Relaxed structures from a DFT study of these cases:
- an inhibitor layer of benzaldehyde (bound by benzaldehyde → C7H5O* + ½ H2) on bare Ru(0001)
- a full inhibitor layer of benzaldehyde (bound by benzaldehyde → C7H5O* + ½ H2) on bare Ru(0001)

They can include metastable forms and reference structures, such as a clean host or a free molecule. Learned potentials proposed many of the starting structures, and made any amorphous part.

A slab (C21H15O3Ru100), relaxed in r2SCAN+rVV10 with the first 50 atoms held:
139
Lattice="13.485 0 0 -6.7425 11.6784 0 0 0 27.5" pbc="T T F"
Ru 0 1.557 6
Ru 2.697 1.557 6
Ru 5.394 1.557 6
Ru 8.091 1.557 6
Ru 10.788 1.557 6
Ru -1.349 3.893 6
Ru 1.348 3.893 6
Ru 4.045 3.893 6
Ru 6.742 3.893 6
Ru 9.439 3.893 6
Ru -2.697 6.229 6
Ru 0 6.229 6
Ru 2.697 6.229 6
Ru 5.394 6.229 6
Ru 8.091 6.229 6
Ru -4.046 8.564 6
Ru -1.349 8.564 6
Ru 1.348 8.564 6
Ru 4.045 8.564 6
Ru 6.742 8.564 6
Ru -5.394 10.9 6
Ru -2.697 10.9 6
Ru 0 10.9 6
Ru 2.697 10.9 6
Ru 5.394 10.9 6
Ru 1.348 0.779 8.126
Ru 4.045 0.779 8.126
Ru 6.742 0.779 8.126
Ru 9.439 0.779 8.126
Ru 12.136 0.779 8.126
Ru 0 3.114 8.126
Ru 2.697 3.114 8.126
Ru 5.394 3.114 8.126
Ru 8.091 3.114 8.126
Ru 10.788 3.114 8.126
Ru -1.349 5.45 8.126
Ru 1.348 5.45 8.126
Ru 4.045 5.45 8.126
Ru 6.742 5.45 8.126
Ru 9.439 5.45 8.126
Ru -2.697 7.786 8.126
Ru 0 7.786 8.126
Ru 2.697 7.786 8.126
Ru 5.394 7.786 8.126
Ru 8.091 7.786 8.126
Ru -4.046 10.121 8.126
Ru -1.349 10.121 8.126
Ru 1.348 10.121 8.126
Ru 4.045 10.121 8.126
Ru 6.742 10.121 8.126
Ru 8.079 1.55 10.213
Ru 0.01 1.564 10.219
Ru 2.703 1.555 10.241
Ru 10.781 1.56 10.243
Ru -1.346 3.896 10.236
Ru 6.751 3.887 10.242
Ru 9.443 3.897 10.242
Ru -2.694 6.24 10.231
Ru 0.004 6.218 10.25
Ru 2.711 6.226 10.247
Ru 5.39 6.229 10.245
Ru 8.085 6.235 10.238
Ru -4.046 8.561 10.247
Ru 1.349 8.557 10.23
Ru 4.047 8.573 10.248
Ru 6.737 8.573 10.248
Ru 5.392 10.912 10.242
Ru 5.387 1.555 10.252
Ru 1.356 3.892 10.259
Ru 4.055 3.887 10.251
Ru -1.344 8.56 10.252
Ru -5.389 10.896 10.253
Ru -2.695 10.893 10.264
Ru -0.001 10.887 10.251
Ru 2.69 10.898 10.254
Ru 4.07 0.732 12.286
Ru 1.389 0.764 12.271
Ru 6.717 0.753 12.275
Ru 9.405 0.792 12.348
Ru 12.163 0.788 12.31
Ru 5.416 3.075 12.323
Ru 8.111 3.086 12.312
Ru 10.779 3.106 12.328
Ru -1.377 5.477 12.344
Ru 4.028 5.481 12.276
Ru 9.43 5.475 12.316
Ru -2.646 7.791 12.301
Ru -0.051 7.774 12.285
Ru 2.714 7.787 12.268
Ru 5.379 7.759 12.283
Ru -4.01 10.143 12.29
Ru -1.379 10.108 12.293
Ru 6.768 10.155 12.319
Ru 0.041 3.101 12.383
Ru 2.731 3.076 12.399
Ru 1.381 5.468 12.367
Ru 6.737 5.462 12.368
Ru 8.07 7.835 12.359
Ru 1.319 10.062 12.413
Ru 4.015 10.118 12.387
C 7.112 3.725 13.963
C -1.324 4.198 13.964
C 5.367 11.265 13.958
O 6.009 3.184 14.372
O 11.223 3.413 14.38
C 0.067 4.031 14.4
C 7.527 5.07 14.386
C 8.948 5.404 14.44
O 6.364 10.552 14.374
C 3.98 11.049 14.401
C 8.421 0.285 14.501
C 9.821 0.517 14.467
C 2.057 2.567 14.543
C 0.612 2.714 14.519
C 2.904 3.71 14.527
C 2.322 5.038 14.51
C 0.916 5.211 14.478
C 6.526 6.091 14.494
C 9.314 6.777 14.485
C 6.94 7.475 14.478
C 8.325 7.82 14.52
C 2.04 9.506 14.536
C 3.48 9.71 14.515
C 1.149 10.617 14.538
H 7.766 1.094 14.812
H 10.224 1.457 14.824
H 9.636 4.656 14.817
H 5.531 5.837 14.84
H -3.152 7.034 14.768
H 6.24 8.251 14.774
H 2.47 1.626 14.893
H -0.015 1.901 14.865
H 3.928 3.606 14.862
H 2.94 5.862 14.857
H 0.466 6.123 14.856
H 1.664 8.551 14.892
H -4.876 8.805 14.873
H 4.124 8.922 14.886
H 0.136 10.482 14.898
